Relaxed crystal structures

YCu4P3 (P4/nmm), relaxed in r2SCAN:
{"group": "P4/nmm", "origin": 2, "cell": {"a": 5.68, "c": 7.24}, "sites": [["Y", "2c", 0.25, 0.25, 0.0319], ["Cu", "8j", 0.0226, 0.0226, 0.6786], ["P", "2c", 0.25, 0.25, 0.4688], ["P", "4f", 0.75, 0.25, 0.1535]]}

Sc2Cu2P3 (C2/m), relaxed in r2SCAN:
{"group": "C2/m", "cell": {"a": 13.825, "b": 3.791, "c": 10.386, "beta": 125.17}, "sites": [["Sc", "4i", 0.1092, 0, 0.4487], ["Sc", "4i", 0.2365, 0, 0.8395], ["Cu", "4i", 0.0843, 0, 0.1578], ["Cu", "4i", 0.4514, 0, 0.1844], ["P", "4i", 0.123, 0, 0.9725], ["P", "4i", 0.3366, 0, 0.6819], ["P", "4i", 0.4178, 0, 0.3775]]}

Sc2Cu2P3 (R-3m), relaxed in r2SCAN:
{"group": "R-3m", "cell": {"a": 3.791, "c": 27.618}, "sites": [["Sc", "6c", 0, 0, 0.3885], ["Cu", "6c", 0, 0, 0.1361], ["P", "3a", 0, 0, 0], ["P", "6c", 0, 0, 0.2218]]}

Cu5GaP (P4/mmm), relaxed in r2SCAN:
{"group": "P4/mmm", "cell": {"a": 3.821, "c": 6.102}, "sites": [["Cu", "1a", 0, 0, 0], ["Cu", "4i", 0, 0.5, 0.2809], ["Ga", "1c", 0.5, 0.5, 0], ["P", "1b", 0, 0, 0.5]]}

KCu6P2 (P4/mmm), relaxed in r2SCAN:
{"group": "P4/mmm", "cell": {"a": 4.072, "c": 8.848}, "sites": [["K", "1a", 0, 0, 0], ["Cu", "1b", 0, 0, 0.5], ["Cu", "1d", 0.5, 0.5, 0.5], ["Cu", "4i", 0, 0.5, 0.3342], ["P", "2h", 0.5, 0.5, 0.2242]]}
